Relaxed structures from a DFT study of atomic B adsorbed on Mo(110) precovered with 23.2 B per nm²

They can include metastable forms and reference structures, such as a clean host or a free molecule. Learned potentials proposed many of the starting structures, and made any amorphous part.

A slab (B27Mo64), relaxed in rev-vdW-DF2 with the first 32 atoms held:
91
Lattice="10.9074 0 0 -3.6358 10.2836 0 0 0 22.5" pbc="T T F"
Mo 0 0 6
Mo 2.727 0 6
Mo 5.454 0 6
Mo 8.181 0 6
Mo -0.909 2.571 6
Mo 1.818 2.571 6
Mo 4.545 2.571 6
Mo 7.272 2.571 6
Mo -1.818 5.142 6
Mo 0.909 5.142 6
Mo 3.636 5.142 6
Mo 6.363 5.142 6
Mo -2.727 7.713 6
Mo 0 7.713 6
Mo 2.727 7.713 6
Mo 5.454 7.713 6
Mo 0.909 1.285 8.226
Mo 3.636 1.285 8.226
Mo 6.363 1.285 8.226
Mo 9.089 1.285 8.226
Mo 0 3.856 8.226
Mo 2.727 3.856 8.226
Mo 5.454 3.856 8.226
Mo 8.181 3.856 8.226
Mo -0.909 6.427 8.226
Mo 1.818 6.427 8.226
Mo 4.545 6.427 8.226
Mo 7.272 6.427 8.226
Mo -1.818 8.998 8.226
Mo 0.909 8.998 8.226
Mo 3.636 8.998 8.226
Mo 6.363 8.998 8.226
Mo 2.732 0.001 10.274
Mo 4.56 2.589 10.318
Mo 6.351 5.122 10.318
Mo -2.726 7.708 10.274
Mo 10.846 0.043 10.497
Mo 1.751 2.608 10.487
Mo 7.299 2.552 10.532
Mo -1.753 5.095 10.486
Mo 3.58 5.181 10.503
Mo 0.065 7.667 10.476
Mo 5.396 7.764 10.487
Mo 1.883 10.238 10.486
Mo 8.181 0.009 10.61
Mo 9.99 2.568 10.61
Mo 0.904 5.128 10.575
Mo 2.738 7.722 10.575
Mo 3.641 1.267 12.265
Mo 7.291 6.429 12.265
Mo -1.806 8.989 12.252
Mo 5.342 3.935 12.496
Mo 6.267 1.357 12.835
Mo 2.801 3.735 12.845
Mo 8.081 3.923 12.835
Mo 4.684 6.398 12.845
Mo 1.748 6.477 12.811
Mo 1.031 1.182 12.853
Mo 0.005 3.847 12.937
Mo -1.036 6.505 12.872
Mo 6.501 8.917 12.853
Mo 3.646 8.996 12.937
Mo 0.793 9.092 12.872
Mo 9.117 1.266 12.965
B 4.565 2.444 14.045
B 6.489 5.165 14.045
B -2.718 7.713 14.091
B -0.907 10.275 14.091
B 6.323 3.241 14.323
B 3.122 5.505 14.292
B 4.41 0.709 14.383
B 2.904 1.828 14.393
B 8.073 5.889 14.383
B 6.517 6.936 14.393
B -1.046 8.452 14.37
B -2.569 9.529 14.386
B 7.687 2.277 14.538
B 1.44 2.817 14.531
B -1.418 4.855 14.534
B 0.391 7.436 14.546
B 5.096 7.987 14.531
B 2.221 10.002 14.534
B 10.546 0.255 14.559
B 7.491 0.463 14.592
B -0.187 2.069 14.604
B 9.332 3.067 14.592
B 1.627 4.666 14.551
B 0.24 5.641 14.589
B 3.415 7.194 14.551
B 2.034 8.176 14.589
B 5.259 9.77 14.605

A slab (B27Mo64), relaxed in rev-vdW-DF2 with the first 32 atoms held:
91
Lattice="10.9074 0 0 -3.6358 10.2836 0 0 0 22.5" pbc="T T F"
Mo 0 0 6
Mo 2.727 0 6
Mo 5.454 0 6
Mo 8.181 0 6
Mo -0.909 2.571 6
Mo 1.818 2.571 6
Mo 4.545 2.571 6
Mo 7.272 2.571 6
Mo -1.818 5.142 6
Mo 0.909 5.142 6
Mo 3.636 5.142 6
Mo 6.363 5.142 6
Mo -2.727 7.713 6
Mo 0 7.713 6
Mo 2.727 7.713 6
Mo 5.454 7.713 6
Mo 0.909 1.285 8.226
Mo 3.636 1.285 8.226
Mo 6.363 1.285 8.226
Mo 9.089 1.285 8.226
Mo 0 3.856 8.226
Mo 2.727 3.856 8.226
Mo 5.454 3.856 8.226
Mo 8.181 3.856 8.226
Mo -0.909 6.427 8.226
Mo 1.818 6.427 8.226
Mo 4.545 6.427 8.226
Mo 7.272 6.427 8.226
Mo -1.818 8.998 8.226
Mo 0.909 8.998 8.226
Mo 3.636 8.998 8.226
Mo 6.363 8.998 8.226
Mo 4.553 2.589 10.32
Mo 6.348 5.128 10.32
Mo -2.713 7.726 10.32
Mo -0.917 10.266 10.32
Mo 10.887 0.015 10.531
Mo 1.76 2.603 10.474
Mo 7.293 2.556 10.531
Mo -1.768 5.098 10.474
Mo 0.887 5.112 10.519
Mo 3.585 5.177 10.478
Mo 0.05 7.677 10.477
Mo 2.748 7.743 10.519
Mo 5.404 7.757 10.474
Mo 1.876 10.252 10.473
Mo 8.188 0.01 10.614
Mo 9.991 2.561 10.614
Mo 3.635 1.286 12.293
Mo 7.271 6.428 12.293
Mo 5.344 3.934 12.481
Mo -1.708 8.921 12.481
Mo 1.818 6.426 12.654
Mo 1.01 1.206 12.834
Mo 6.261 1.365 12.835
Mo 2.806 3.712 12.843
Mo 8.072 3.925 12.833
Mo 4.707 6.402 12.842
Mo -1.072 6.453 12.843
Mo 6.472 8.929 12.834
Mo 0.831 9.143 12.841
Mo -0.014 3.837 12.897
Mo 3.65 9.018 12.897
Mo 9.09 1.285 12.99
B 2.703 0.111 14.074
B 4.569 2.46 14.074
B 6.475 5.156 14.074
B 8.068 7.699 14.074
B 6.299 3.258 14.341
B 3.116 5.51 14.264
B 0.52 7.345 14.263
B -2.664 9.596 14.341
B 4.374 0.705 14.415
B 2.897 1.865 14.416
B 8.065 5.924 14.416
B 6.478 6.93 14.415
B 10.516 0.277 14.544
B 7.663 2.294 14.544
B 1.628 4.666 14.537
B 0.221 5.661 14.535
B 3.415 7.194 14.537
B 2.008 8.19 14.536
B 7.464 0.468 14.601
B -0.192 2.103 14.601
B 1.42 2.824 14.551
B 9.318 3.091 14.601
B -1.447 4.851 14.551
B 5.082 8.003 14.552
B 5.225 9.764 14.601
B 2.215 10.03 14.552
B 1.817 6.428 14.966
